Relaxed point defects in In2CdSiP4 (I-4)

Each is one defect in a periodic cell, named by the atoms that it adds and removes. Nearby atoms may have rearranged, and its site needn't be the most stable one. Unless it was free, the lattice is the bulk crystal's, which may come from another functional.

Sn in place of one In atom (Cd6In11P24Si6Sn, charge -1), relaxed in r2SCAN:
48
Lattice="2.8583 -8.5748 -5.7369 2.8583 8.5748 -5.7369 8.5748 -2.8583 5.7369" pbc="T T T"
Sn 5.743 0.009 -11.071
Cd 5.695 -2.852 -8.656
P 4.472 -4.411 -7.059
P 7.026 -1.262 -7.145
P 4.416 1.245 -7.118
In 8.67 -2.767 -5.802
Si 5.727 -0.015 -5.774
Si 5.876 -5.596 -5.724
In 2.895 -2.849 -5.722
Si 5.683 5.702 -5.731
P 12.509 -4.648 -4.413
P 7.168 -4.281 -4.434
P 4.45 -1.276 -4.389
P 10.215 -1.272 -4.41
P 7.011 1.276 -4.434
P 4.393 4.375 -4.437
P 4.688 -6.748 -4.312
In 5.767 -8.506 -2.879
Cd 8.589 -5.711 -2.877
In 5.74 -2.881 -2.89
In 11.427 -2.941 -2.913
Cd 8.557 -0.054 -2.9
In 5.704 2.828 -2.906
Cd 2.884 -5.72 -2.847
Cd 2.83 -0.02 -2.831
In 11.416 2.866 -2.814
Cd 8.619 5.722 -2.801
P 9.813 1.518 -1.352
P 7.266 4.089 -1.37
P 9.942 -9.881 -1.261
P 7.341 -7.288 -1.306
P 9.869 -4.153 -1.312
P 4.153 -4.129 -1.322
P 7.271 -1.598 -1.329
P 1.524 -1.55 -1.268
P 4.165 1.569 -1.338
Si 8.654 -8.553 0.022
In 5.736 -5.716 -0.006
Si 8.567 -2.874 0.011
In 5.633 -0.102 0.015
In 11.406 -0.046 -0.041
Si 8.418 2.697 0
P 9.863 -1.584 1.347
P 7.169 1.41 1.344
P 9.902 -7.25 1.38
P 7.287 -4.153 1.359
P 4.1 -1.627 1.387
In 8.6 -0.018 2.902

Sn in place of one In atom (Cd6In11P24Si6Sn, charge -3), relaxed in r2SCAN:
48
Lattice="2.8583 -8.5748 -5.7369 2.8583 8.5748 -5.7369 8.5748 -2.8583 5.7369" pbc="T T T"
Cd 5.827 -3.068 -8.622
In 8.566 -0.044 -8.643
Cd 5.576 2.897 -8.527
P 6.988 -1.345 -7.114
P 4.284 -4.334 -6.999
P 4.405 1.231 -7.041
In 8.5 -2.967 -5.816
Si 5.765 -0.003 -5.782
Si 11.405 -0.044 -5.761
In 2.957 2.874 -5.672
Si 5.679 5.65 -5.659
Si 5.428 -5.616 -5.582
P 7.194 1.289 -4.639
P 12.809 -4.517 -4.364
P 10.157 -1.394 -4.448
P 4.253 -7.022 -4.272
P 6.886 -4.407 -4.321
P 4.436 -1.186 -4.342
P 4.688 4.193 -4.22
Cd 8.567 -5.696 -2.892
In 11.484 -2.917 -2.896
Cd 8.609 -0.046 -2.944
In 11.366 2.871 -2.852
In 5.71 -2.773 -2.816
Cd 2.824 0.063 -2.746
Sn 5.991 2.27 -2.525
P 9.83 -9.894 -1.351
P 7.323 -7.35 -1.403
P 4.091 -4.085 -1.367
P 9.853 -4.117 -1.335
P 1.532 -1.614 -1.292
P 7.339 -1.559 -1.312
P 9.866 1.526 -1.312
P 7.359 4.118 -1.331
P 3.824 1.78 -1.159
In 5.737 0.213 -0.264
In 5.776 -5.643 -0.215
Si 8.604 -2.836 -0.001
Si 8.616 2.839 0.001
In 11.409 5.697 -0.027
In 11.378 -5.613 0.059
P 4.168 -1.484 1.213
P 9.788 -7.272 1.336
P 7.282 -4.14 1.293
P 7.285 1.592 1.334
P 9.87 -1.548 1.374
Cd 5.644 -2.835 2.765
In 8.536 0.014 2.889

Sn in place of one In atom (Cd6In11P24Si6Sn, charge -2, atomic moments summing to 0.4 μB), relaxed in r2SCAN:
48
Lattice="2.8583 -8.5748 -5.7369 2.8583 8.5748 -5.7369 8.5748 -2.8583 5.7369" pbc="T T T"
Cd 5.813 -3.058 -8.625
In 8.565 -0.035 -8.637
Cd 5.596 2.895 -8.535
P 6.99 -1.349 -7.12
P 4.271 -4.337 -7.015
P 4.396 1.248 -7.046
In 8.521 -2.929 -5.787
Si 5.756 -0.01 -5.79
Si 11.421 -0.031 -5.763
Si 5.696 5.651 -5.663
Si 5.439 -5.618 -5.612
In 2.938 2.861 -5.647
P 7.185 1.264 -4.631
P 12.803 -4.502 -4.36
P 6.897 -4.398 -4.354
P 10.17 -1.376 -4.44
P 4.427 -1.199 -4.362
P 4.277 -7.016 -4.287
P 4.665 4.199 -4.233
Cd 8.556 -5.69 -2.904
In 11.475 -2.913 -2.886
Cd 8.619 -0.043 -2.924
In 11.381 2.859 -2.853
In 5.706 -2.778 -2.837
Cd 2.823 0.042 -2.765
Sn 6.011 2.261 -2.519
P 7.32 -7.336 -1.403
P 4.117 -4.099 -1.365
P 9.841 -9.898 -1.348
P 9.834 -4.112 -1.341
P 1.543 -1.625 -1.291
P 7.315 -1.549 -1.319
P 9.882 1.527 -1.301
P 7.338 4.133 -1.327
P 3.847 1.754 -1.186
In 5.775 -5.663 -0.174
In 5.72 0.192 -0.221
In 11.371 -5.61 0.041
Si 8.578 -2.834 0
Si 8.617 2.85 0.009
In 11.419 5.695 -0.008
P 4.163 -1.49 1.233
P 9.809 -7.265 1.331
P 7.277 -4.147 1.305
P 7.278 1.598 1.327
P 9.851 -1.554 1.375
Cd 5.651 -2.833 2.781
In 8.522 0.016 2.878

Sn in place of one In atom (Cd16In31P64Si16Sn, charge +1), relaxed in r2SCAN:
128
Lattice="11.433 11.433 0 -11.433 11.433 0 0 11.433 11.4739" pbc="T T T"
Sn 0.001 0.002 0.001
In -5.716 5.718 0.002
In -0.002 5.731 0.002
In 5.717 5.718 0.002
Si -2.856 8.576 0
Si 2.86 8.576 0.003
In -5.703 11.437 0.002
In 0 11.435 0.001
In 5.704 11.434 0.002
Si -2.856 14.293 0.003
Si 2.859 14.293 0
Si 8.58 14.287 0.033
In 0.003 17.14 0.002
Si 2.857 20.013 0.032
P -1.557 4.154 1.344
P -4.143 7.276 1.333
P 1.574 7.279 1.337
P -7.278 9.877 1.344
P -1.566 9.867 1.335
P 4.152 9.867 1.34
P -9.875 12.98 1.349
P -4.141 12.997 1.339
P 1.576 12.997 1.333
P 7.287 12.988 1.344
P -7.303 15.562 1.34
P -1.564 15.585 1.339
P 4.152 15.588 1.335
P -4.122 18.734 1.338
P 1.567 18.711 1.343
P -1.551 21.318 1.353
Cd -0.003 8.565 2.864
In -2.854 11.423 2.865
In 2.856 11.425 2.864
Cd -5.715 14.278 2.868
Cd 0.003 14.279 2.865
Cd 5.711 14.287 2.874
In -8.578 17.142 2.867
In -2.855 17.138 2.868
In 2.864 17.139 2.876
In 8.572 17.143 2.875
Cd -5.72 19.998 2.868
Cd 0.016 19.984 2.899
Cd 5.722 19.993 2.873
In 2.871 22.832 2.903
In -2.871 22.882 2.904
Cd -0.017 25.727 2.898
P -1.296 7.004 4.399
P -4.425 10.147 4.397
P 1.292 10.142 4.394
P -7.016 12.729 4.407
P -1.297 12.72 4.394
P 4.418 12.716 4.396
P -10.132 15.86 4.408
P -4.429 15.863 4.394
P 1.29 15.859 4.399
P 7.008 15.859 4.404
P -7.01 18.43 4.393
P -1.309 18.433 4.41
P 4.419 18.437 4.403
P -4.425 21.565 4.409
P 1.289 21.572 4.42
P -1.297 24.157 4.419
In -2.865 8.573 5.727
In 2.862 8.576 5.718
Si -5.715 11.431 5.738
Si 0.002 11.434 5.723
Si 5.718 11.44 5.738
In -2.86 14.294 5.721
In 2.867 14.3 5.727
Si -5.715 17.149 5.738
Si 0.006 17.15 5.739
Si 5.718 17.151 5.739
Si 11.431 17.15 5.738
In 8.571 14.304 5.751
In -2.859 20.007 5.758
In 2.865 20.002 5.751
Si 0 22.867 5.754
In 2.86 25.73 5.756
P -1.286 10.139 7.058
P -4.421 12.733 7.069
P 1.3 12.724 7.058
P -6.994 15.857 7.083
P -1.293 15.852 7.069
P 4.432 15.855 7.073
P -10.127 18.442 7.068
P -4.427 18.437 7.084
P 1.291 18.442 7.081
P 7.013 18.442 7.075
P -6.998 21.56 7.066
P -1.285 21.57 7.083
P 4.432 21.573 7.078
P -4.421 24.158 7.078
P 1.296 24.159 7.083
P -1.28 27.289 7.081
Cd 2.873 11.439 8.58
In 0.027 14.293 8.574
Cd -2.856 17.139 8.61
Cd 2.864 17.144 8.606
In -5.711 20.001 8.609
In 0.002 20 8.612
In 5.717 19.995 8.601
In 11.413 19.987 8.573
Cd 8.564 22.838 8.581
Cd -2.856 22.859 8.614
Cd 2.856 22.853 8.613
In -5.712 25.72 8.6
In 0.001 25.713 8.611
In 5.717 25.709 8.608
Cd -2.862 28.569 8.606
Cd 2.858 28.569 8.61
P -1.549 12.988 10.129
P -4.135 15.555 10.138
P 1.552 15.581 10.132
P -7.303 18.739 10.138
P -1.568 18.718 10.138
P 4.154 18.718 10.144
P -9.885 21.309 10.125
P -4.155 21.294 10.138
P 1.561 21.292 10.142
P 7.275 21.302 10.134
P -7.279 24.428 10.134
P -1.567 24.437 10.143
P 4.149 24.435 10.139
P -4.159 27.011 10.143
P 1.561 27.011 10.137
P -1.556 30.151 10.135
Si 2.854 14.288 11.444
Si 8.581 20.013 11.446

Sn in place of one In atom (Cd16In31P64Si16Sn, atomic moments summing to 0.5 μB), relaxed in r2SCAN:
128
Lattice="11.433 11.433 0 -11.433 11.433 0 0 11.433 11.4739" pbc="T T T"
In -0.01 5.726 0.001
In 5.716 5.723 0.007
Si -2.86 8.576 0.003
In -5.714 11.431 0.001
In -0.002 11.437 -0.001
Si -2.858 14.295 0
Si 2.86 14.296 0.002
In 0.008 17.15 0.002
P -1.583 4.164 1.331
P -4.143 7.284 1.341
P 1.571 7.284 1.332
P -7.27 9.854 1.331
P -1.566 9.871 1.337
P 4.151 9.873 1.335
P -9.86 12.988 1.342
P -4.144 12.998 1.335
P 1.572 12.997 1.334
P 7.275 13.015 1.331
P -7.291 15.578 1.335
P -1.563 15.586 1.337
P 4.15 15.586 1.34
P -4.129 18.73 1.333
P 1.589 18.699 1.336
P -1.547 21.325 1.322
In 2.852 5.708 2.862
Cd -0.003 8.567 2.868
Cd 5.716 8.569 2.864
In -2.859 11.425 2.868
In 2.858 11.427 2.867
In 8.577 11.448 2.854
Cd -5.723 14.277 2.867
Cd -0.001 14.281 2.869
Cd 5.706 14.287 2.877
Cd 11.411 14.28 2.854
In -2.856 17.145 2.863
In 2.862 17.13 2.877
In 8.573 17.152 2.873
Cd 0.016 20.005 2.852
Cd 5.724 19.999 2.878
In 2.861 22.834 2.861
P -1.298 7.007 4.404
P -4.421 10.149 4.408
P 1.29 10.147 4.401
P -7.024 12.712 4.387
P -1.3 12.72 4.401
P 4.412 12.72 4.405
P -10.149 15.853 4.385
P -4.427 15.863 4.389
P 1.288 15.858 4.406
P 7.007 15.865 4.403
P -7.018 18.436 4.387
P -1.295 18.447 4.383
P 4.419 18.437 4.403
P -4.422 21.587 4.385
P 1.29 21.575 4.404
P -1.302 24.158 4.402
Si 0.002 5.712 5.728
In -2.856 8.581 5.744
In 2.862 8.578 5.729
Si -5.72 11.439 5.733
Si -0.001 11.436 5.74
Si 5.722 11.437 5.733
In -8.579 14.291 5.722
In -2.863 14.3 5.731
In 2.854 14.294 5.746
In 8.571 14.301 5.74
Si -5.718 17.152 5.725
Si -0.001 17.161 5.73
Si 5.717 17.153 5.741
In -2.858 20.017 5.724
In 2.861 20.009 5.741
Si -0.001 22.868 5.737
P -1.279 10.14 7.086
P -4.434 12.741 7.065
P 1.285 12.728 7.086
P -7.005 15.852 7.055
P -1.296 15.873 7.06
P 4.43 15.857 7.077
P -10.128 18.432 7.06
P -4.424 18.448 7.057
P 1.292 18.445 7.076
P 7.011 18.445 7.078
P -6.992 21.566 7.065
P -1.288 21.572 7.071
P 4.432 21.574 7.073
P -4.422 24.162 7.075
P 1.294 24.161 7.07
P -1.282 27.289 7.073
In -5.723 14.293 8.603
In -0.021 14.302 8.591
Cd -2.871 17.148 8.603
Cd 2.854 17.138 8.611
In -5.713 19.99 8.605
In -0.003 20 8.605
In 5.716 20 8.606
Cd -8.567 22.852 8.596
Cd -2.861 22.856 8.608
Cd 2.857 22.858 8.606
Cd 8.546 22.857 8.583
In -5.718 25.716 8.606
In 0.002 25.715 8.605
Cd -2.858 28.573 8.608
Cd 2.863 28.563 8.6
In 0.011 31.407 8.589
P -1.678 13.091 10.089
P -4.194 15.616 10.133
P 1.546 15.575 10.138
P -7.255 18.683 10.132
P -1.573 18.722 10.135
P 4.149 18.719 10.139
P -9.786 21.196 10.101
P -4.159 21.29 10.135
P 1.558 21.296 10.135
P 7.273 21.299 10.137
P -7.286 24.431 10.138
P -1.569 24.438 10.137
P 4.147 24.441 10.134
P -4.16 27.013 10.139
P 1.561 27.01 10.134
P -1.56 30.151 10.137
Sn 0.014 11.452 11.333
Si -2.912 14.346 11.465
Si 2.854 14.291 11.467
In -5.716 17.156 11.471
Si -8.524 19.954 11.469
Si 2.858 20.013 11.472
Si 8.585 20.019 11.463
In 5.712 22.88 11.472
